Relaxed surfaces of Ba2Nb2NO5 (Pmma)

Miller indices refer to the conventional cell with roughly a = 5.8 Å, b = 8.2 Å, c = 5.8 Å. A slab's termination, or an adsorbate's site, needn't be the most stable one. Unless it was free, the lattice is the bulk crystal's, which may come from another functional.

A (021) slab with Ba4O6 beyond the crystal's formula (Ba16N6Nb12O36), relaxed in r2SCAN:
70
Lattice="5.8064 0 0 0 14.2377 0 0 0 27.6574" pbc="T T F"
Ba 1.44 9.642 8.024
O 4.536 9.689 8.036
Ba 1.42 2.221 8.143
O 4.367 2.611 8.226
O 3.359 7.1 8.801
O 2.927 0.214 8.879
O 5.749 0.208 8.884
Nb 4.34 1.228 9.522
Nb 4.284 8.572 9.573
O 1.446 11.644 9.556
Ba 4.294 12.061 9.577
O 1.371 4.57 9.723
Ba 4.255 4.817 9.66
N 0.218 9.236 10.398
N 2.993 9.511 10.488
O 2.861 2.397 10.614
O 0.017 2.354 10.656
Nb 1.378 10.641 11.181
Ba 1.436 14.146 11.21
Nb 1.419 3.567 11.336
Ba 1.54 7.073 11.266
O 4.338 14.211 11.316
O 4.435 7.035 11.366
O 5.773 11.78 12.02
O 2.841 11.846 12.088
O 0.01 4.744 12.195
O 2.899 4.758 12.154
Ba 4.339 9.551 12.935
Nb 4.375 5.96 13.007
O 1.461 9.445 13.039
Nb 4.336 13.177 13.038
O 1.45 2.445 13.107
Ba 4.342 2.384 13.068
N 0 0 13.829
N 2.903 0 13.829
O 0 7.119 13.829
O 2.903 7.119 13.829
Nb 1.471 1.061 14.619
O 4.346 4.793 14.618
O 4.356 11.793 14.551
Ba 1.464 11.854 14.589
Ba 1.467 4.687 14.722
Nb 1.432 8.277 14.65
O 2.908 9.48 15.503
O 5.797 9.494 15.462
O 2.966 2.391 15.57
O 0.034 2.458 15.637
O 1.469 0.026 16.341
O 1.372 7.203 16.291
Nb 4.387 10.671 16.321
Ba 4.37 0.092 16.447
Ba 4.266 7.165 16.392
Nb 4.428 3.596 16.476
O 2.946 11.841 17.043
O 5.789 11.884 17.001
N 2.813 4.727 17.169
N 5.588 5.001 17.259
O 4.436 9.667 17.935
Ba 1.551 9.42 17.998
Ba 1.513 2.177 18.081
O 4.36 2.593 18.101
Nb 1.522 5.666 18.084
Nb 1.467 13.01 18.135
O 0.057 14.03 18.773
O 2.879 14.024 18.778
O 2.447 7.137 18.856
O 1.439 11.626 19.432
Ba 4.387 12.017 19.514
O 1.271 4.549 19.622
Ba 4.366 4.595 19.633

A (021) slab with Ba6Nb2O12 beyond the crystal's formula (Ba18N6Nb14O42), relaxed in r2SCAN:
80
Lattice="5.8064 0 0 0 14.2377 0 0 0 30.9156" pbc="T T F"
O 1.452 0.071 8.141
Ba 4.355 13.927 8.112
O 0.019 11.907 8.902
O 2.884 11.907 8.902
Nb 1.452 12.924 9.473
Ba 1.452 9.258 9.614
Ba 1.452 2.252 9.695
O 4.355 2.43 9.73
O 3.016 7.346 10.381
O 5.694 7.346 10.381
O 2.949 0.094 10.456
O 5.761 0.094 10.456
Ba 4.355 4.834 11.094
Nb 4.355 1.238 11.275
O 1.452 4.554 11.307
Ba 4.355 11.909 11.337
O 1.452 12.037 11.332
Nb 4.355 8.215 11.426
N 2.91 9.606 11.948
N 5.799 9.606 11.948
O 2.906 2.367 12.16
O 5.803 2.367 12.16
Ba 1.452 7.043 12.744
Nb 1.452 10.607 12.785
O 4.355 0.025 12.933
Nb 1.452 3.592 12.949
O 4.355 7.132 13.004
Ba 1.452 14.18 12.963
O 2.909 4.765 13.786
O 5.801 4.765 13.786
O 2.908 11.86 13.804
O 5.801 11.86 13.804
O 1.452 9.441 14.547
O 1.452 2.403 14.625
Ba 4.355 9.602 14.571
Ba 4.355 2.374 14.71
Nb 4.355 5.915 14.72
Nb 4.355 13.137 14.681
N 0 0 15.458
N 2.903 0 15.458
O 0 7.119 15.458
O 2.903 7.119 15.458
Nb 1.452 1.101 16.235
Nb 1.452 8.322 16.196
Ba 1.452 11.863 16.206
Ba 1.452 4.636 16.345
O 4.355 11.835 16.291
O 4.355 4.797 16.368
O 0.005 2.378 17.112
O 2.898 2.378 17.112
O 0.006 9.472 17.129
O 2.898 9.472 17.129
O 1.452 7.106 17.911
Ba 4.355 0.058 17.953
Nb 4.355 10.645 17.967
O 1.452 14.213 17.982
Nb 4.355 3.631 18.131
Ba 4.355 7.195 18.172
O 0.003 11.871 18.756
O 2.9 11.871 18.756
N 0.007 4.632 18.968
N 2.896 4.632 18.968
Nb 1.452 6.023 19.49
O 4.355 2.201 19.584
Ba 1.452 2.329 19.578
O 4.355 9.684 19.608
Nb 1.452 13 19.641
Ba 1.452 9.404 19.821
O 0.112 6.891 20.535
O 2.791 6.891 20.535
O 0.045 14.144 20.459
O 2.858 14.144 20.459
O 1.452 11.807 21.186
Ba 4.355 11.986 21.22
Ba 4.355 4.98 21.301
Nb 4.355 1.314 21.442
O 2.923 2.331 22.013
O 5.787 2.331 22.013
Ba 1.452 0.311 22.804
O 4.355 14.167 22.775

A (021) slab with Ba2NO3 beyond the crystal's formula (Ba16N8Nb14O38), relaxed in r2SCAN:
76
Lattice="5.8064 0 0 0 14.2377 0 0 0 29.2025" pbc="T T F"
O 4.353 11.931 7.61
Ba 4.354 9.474 8.654
Ba 4.354 2.413 8.823
O 1.447 2.581 8.853
O 1.451 9.75 8.951
Nb 4.352 13.109 9.009
N 0.014 0.034 9.4
N 2.883 0.033 9.395
O 0.044 7.343 9.662
O 2.859 7.344 9.662
Nb 1.45 1.242 10.138
Nb 1.451 8.385 10.224
O 4.354 4.49 10.331
Ba 1.45 4.918 10.253
Ba 1.45 11.892 10.487
O 4.352 11.863 10.478
O 2.901 2.253 11.248
O 0.001 2.255 11.252
O 2.939 9.61 11.356
O 5.767 9.61 11.354
Nb 4.354 3.707 12.049
Ba 4.354 7.146 11.951
Ba 4.354 0.114 12.122
O 1.451 7.226 12.118
O 1.452 14.147 12.128
Nb 4.354 10.643 12.229
N 0.01 4.78 12.842
N 2.891 4.779 12.842
O 2.918 11.891 12.966
O 5.792 11.892 12.965
Ba 1.451 2.399 13.588
Nb 1.451 5.946 13.591
O 4.355 2.346 13.787
Ba 1.452 9.421 13.844
O 4.355 9.548 13.805
Nb 1.451 13.084 13.773
O 0 0.022 14.601
O 2.903 0.022 14.601
O 0 7.141 14.601
O 2.903 7.141 14.601
Nb 4.355 1.198 15.429
O 1.451 4.734 15.398
Ba 4.355 4.861 15.358
O 1.451 11.936 15.416
Nb 4.355 8.336 15.611
Ba 4.355 11.883 15.615
O 0.014 2.39 16.238
O 2.889 2.391 16.237
N 2.915 9.503 16.36
N 5.797 9.502 16.36
Nb 1.452 3.639 16.973
O 4.354 0.134 17.075
O 4.356 7.056 17.085
Ba 1.452 14.168 17.08
Nb 1.452 10.575 17.154
Ba 1.452 7.136 17.251
O 0.039 4.672 17.848
O 2.867 4.672 17.847
O 2.905 12.029 17.955
O 5.806 12.026 17.951
O 1.455 2.419 18.724
Ba 4.357 2.39 18.715
Ba 4.356 9.364 18.95
O 1.452 9.792 18.871
Nb 4.355 5.897 18.978
Nb 4.356 13.04 19.065
O 2.948 6.938 19.541
O 5.763 6.939 19.54
N 2.924 0.011 19.808
N 5.793 0.01 19.802
Nb 1.454 1.173 20.193
O 4.356 4.532 20.252
O 4.36 11.701 20.349
Ba 1.453 11.869 20.38
Ba 1.452 4.808 20.548
O 1.453 2.351 21.592
